Relaxed structures from a DFT study of one Al atom on free-standing pristine monolayer 1T-ZrS2

They can include metastable forms and reference structures, such as a clean host or a free molecule. Learned potentials proposed many of the starting structures, and made any amorphous part.

A slab (AlS32Zr16, net moment 1 μB), relaxed in r2SCAN+rVV10:
49
Lattice="14.7135 0 0 -7.3568 12.7423 0 0 0 17" pbc="T T F"
S 8.275 8.917 6.439
S -4.506 12.269 6.435
S 6.342 12.269 6.437
S 0.918 2.645 6.613
S 4.65 2.673 6.602
S 11.899 2.673 6.603
S -0.938 5.832 6.611
S 2.774 5.832 6.611
S 6.449 5.787 6.601
S 10.101 5.786 6.602
S -2.771 9.033 6.613
S 0.918 9.046 6.61
S 4.608 9.033 6.615
S -0.88 12.252 6.599
S 2.717 12.253 6.6
S 8.275 2.657 6.676
Zr 8.274 11.151 7.502
Zr 2.834 1.643 7.976
Zr 13.715 1.644 7.975
Zr 0.918 4.788 8.034
Zr 6.43 7.871 7.977
Zr 10.118 7.872 7.975
Zr -0.915 7.962 8.033
Zr 2.75 7.962 8.035
Zr -2.679 11.193 7.974
Zr 4.511 11.194 7.975
Zr 6.459 1.608 8.131
Zr 10.088 1.607 8.135
Zr -2.757 4.782 8.104
Zr 4.591 4.78 8.103
Zr 8.273 4.751 8.133
Zr 0.916 11.146 8.101
S 0.918 0.39 9.377
S -4.722 10.16 9.377
S 6.559 10.161 9.378
S 4.552 0.506 9.476
S 11.997 0.506 9.477
S -0.909 3.672 9.497
S 2.744 3.673 9.498
S -2.793 6.937 9.495
S 0.917 6.903 9.484
S 4.627 6.936 9.496
S 8.275 6.954 9.477
S -0.967 10.099 9.496
S 2.801 10.099 9.496
S 8.273 0.52 9.576
S 6.425 3.721 9.577
S 10.122 3.722 9.578
Al -6.438 11.149 10.565

A slab (AlS32Zr16, net moment 1 μB), relaxed in r2SCAN+rVV10:
49
Lattice="14.7135 0 0 -7.3568 12.7423 0 0 0 17" pbc="T T F"
S 0.799 2.688 6.247
S 4.633 2.677 6.219
S -4.631 12.092 6.25
S 8.266 2.662 6.395
S 11.889 2.659 6.381
S -0.993 5.83 6.408
S 2.71 5.823 6.382
S 6.437 5.83 6.397
S 10.073 5.817 6.449
S -2.806 8.971 6.408
S 0.867 8.997 6.395
S 4.565 8.996 6.398
S 8.246 8.97 6.382
S -0.961 12.179 6.382
S 2.715 12.201 6.399
S 6.386 12.182 6.378
Zr 2.716 1.57 7.396
Zr 6.429 1.588 7.761
Zr 13.721 1.59 7.774
Zr 0.853 4.776 7.791
Zr 4.587 4.777 7.76
Zr 2.721 7.951 7.83
Zr -2.796 11.097 7.795
Zr 0.886 11.127 7.828
Zr 4.559 11.129 7.819
Zr 8.235 11.092 7.778
Zr 10.078 1.57 7.86
Zr 8.247 4.764 7.893
Zr 11.908 4.763 7.891
Zr -0.961 7.943 7.874
Zr 6.397 7.946 7.862
Zr 10.076 7.936 7.891
S 0.999 0.58 9.157
S 4.45 0.583 9.155
S 2.727 3.566 9.155
S 8.2 0.526 9.272
S 11.951 0.518 9.264
S -0.922 3.67 9.266
S 6.359 3.673 9.253
S 10.075 3.684 9.322
S 0.894 6.848 9.273
S 4.554 6.841 9.272
S -2.79 6.886 9.34
S 8.226 6.886 9.324
S -4.641 10.112 9.268
S -0.981 10.097 9.274
S 2.723 10.069 9.272
S 6.421 10.095 9.265
Al 2.717 1.573 10.781

A slab (AlS32Zr16, net moment 1 μB), relaxed in r2SCAN+rVV10:
49
Lattice="14.7135 0 0 -7.3568 12.7423 0 0 0 17" pbc="T T F"
S 1.379 2.818 6.662
S 11.491 2.818 6.662
S -0.922 5.768 6.907
S -2.815 9.02 7.045
S 0.971 9.02 7.045
Zr -0.922 2.212 7.086
S 2.903 5.887 7.052
S 9.968 5.887 7.052
S -0.922 12.209 7.124
S 4.656 2.652 7.186
S 8.215 2.652 7.186
S 6.435 5.844 7.23
S 4.655 9.07 7.237
S 8.215 9.07 7.238
S -4.693 12.172 7.209
S 2.849 12.172 7.21
S 6.435 12.544 7.605
Zr 1.029 4.839 8.316
Zr 11.842 4.838 8.317
Zr -0.921 7.92 8.408
Zr -2.736 11.099 8.52
Zr 0.893 11.099 8.52
Zr 2.832 1.567 8.569
Zr 10.039 1.568 8.57
Zr 2.76 7.943 8.574
Zr 10.11 7.943 8.574
Zr 6.435 1.569 8.657
Zr 4.624 4.779 8.67
Zr 8.246 4.778 8.67
Zr 6.435 7.957 8.712
Zr -6.342 11.056 8.802
Zr 4.498 11.056 8.802
S -0.921 3.315 9.401
Al 13.792 1.01 9.683
S 2.632 3.719 9.936
S 10.239 3.719 9.937
S -2.698 6.827 9.884
S 0.855 6.827 9.884
S -0.922 10.011 9.932
S 4.582 0.5 10.034
S 8.288 0.5 10.034
S 6.435 3.716 10.115
S 4.543 6.891 10.106
S 8.327 6.891 10.106
S -4.506 10.04 10.118
S 2.662 10.04 10.118
S 6.435 10.065 10.164
S 1.112 0.458 10.338
S 11.758 0.457 10.338

A slab (AlS32Zr16, net moment 1 μB), relaxed in r2SCAN+rVV10:
49
Lattice="14.7135 0 0 -7.3568 12.7423 0 0 0 17" pbc="T T F"
Al 0.918 0.532 6.508
S 0.917 2.576 7.523
S 8.274 2.658 7.532
S -0.915 5.802 7.494
S 2.75 5.802 7.494
S 6.437 5.84 7.532
S 10.112 5.84 7.532
S 0.917 9.027 7.452
S -2.791 9.052 7.494
S 4.626 9.052 7.494
S -0.958 12.226 7.494
S 2.793 12.226 7.494
S -4.668 12.252 7.523
S 6.504 12.252 7.523
S 4.551 2.63 7.586
S 11.997 2.63 7.586
S 8.274 9.078 7.586
Zr -0.931 7.96 8.875
Zr 2.766 7.96 8.874
Zr 0.918 11.161 8.875
Zr 6.45 1.6 8.983
Zr 10.099 1.6 8.983
Zr 4.609 4.789 8.983
Zr 8.274 4.78 8.999
Zr 11.94 4.789 8.983
Zr 0.917 4.879 9.003
Zr 6.433 7.949 8.983
Zr 10.116 7.949 8.983
Zr -2.675 11.101 9.003
Zr 4.51 11.101 9.002
Zr 2.818 1.629 9.165
Zr 13.731 1.629 9.164
Zr 8.274 11.08 9.164
S 8.274 0.495 10.388
S 6.43 3.715 10.435
S 10.118 3.715 10.435
S -2.729 6.922 10.389
S 0.918 6.943 10.386
S 4.564 6.922 10.388
S 8.274 6.909 10.435
S -0.887 10.069 10.386
S 2.722 10.069 10.386
S 0.918 0.532 10.492
S 4.628 0.497 10.469
S 11.921 0.497 10.469
S -0.907 3.762 10.469
S 2.742 3.762 10.469
S -4.554 10.079 10.469
S 6.389 10.079 10.469

A slab (AlS32Zr16, net moment 1 μB), relaxed in r2SCAN+rVV10:
49
Lattice="14.7135 0 0 -7.3568 12.7423 0 0 0 17" pbc="T T F"
S 0.981 2.662 6.532
S 4.625 8.966 6.536
S 6.446 12.214 6.482
S -4.559 12.256 6.538
S 2.717 12.265 6.545
S 4.625 2.669 6.643
S 8.258 2.67 6.631
S 11.893 2.673 6.556
S -0.92 5.833 6.57
S 2.791 5.821 6.597
S 6.442 5.816 6.636
S 10.08 5.821 6.607
S -2.767 9.031 6.568
S 0.925 9.03 6.572
S 8.263 8.968 6.553
S -0.922 12.252 6.601
Zr -0.919 1.664 7.82
Zr -6.379 11.118 7.826
Zr 4.535 11.115 7.81
Zr 2.824 1.633 8.036
Zr 10.035 1.639 8.043
Zr -2.761 4.799 8.023
Zr 0.921 4.798 8.022
Zr 6.435 7.88 8.041
Zr -4.586 7.955 8.025
Zr -0.925 7.965 7.991
Zr 2.741 7.955 8.017
Zr -2.746 11.147 8.024
Zr 0.899 11.14 8.017
Zr 6.432 1.589 8.129
Zr 4.59 4.781 8.124
Zr 8.278 4.784 8.138
S -0.924 3.653 9.421
S -4.659 10.121 9.425
S 2.808 10.12 9.415
S 0.847 0.494 9.466
S 4.56 0.512 9.52
S 8.301 0.507 9.505
S 12.03 0.483 9.47
S 2.721 3.701 9.512
S 10.146 3.699 9.518
S -2.754 6.907 9.463
S 0.91 6.907 9.468
S 4.587 6.94 9.503
S 8.271 6.943 9.524
S -0.921 10.081 9.465
S 6.43 10.174 9.468
S 6.426 3.716 9.572
Al 6.44 12.212 10.518
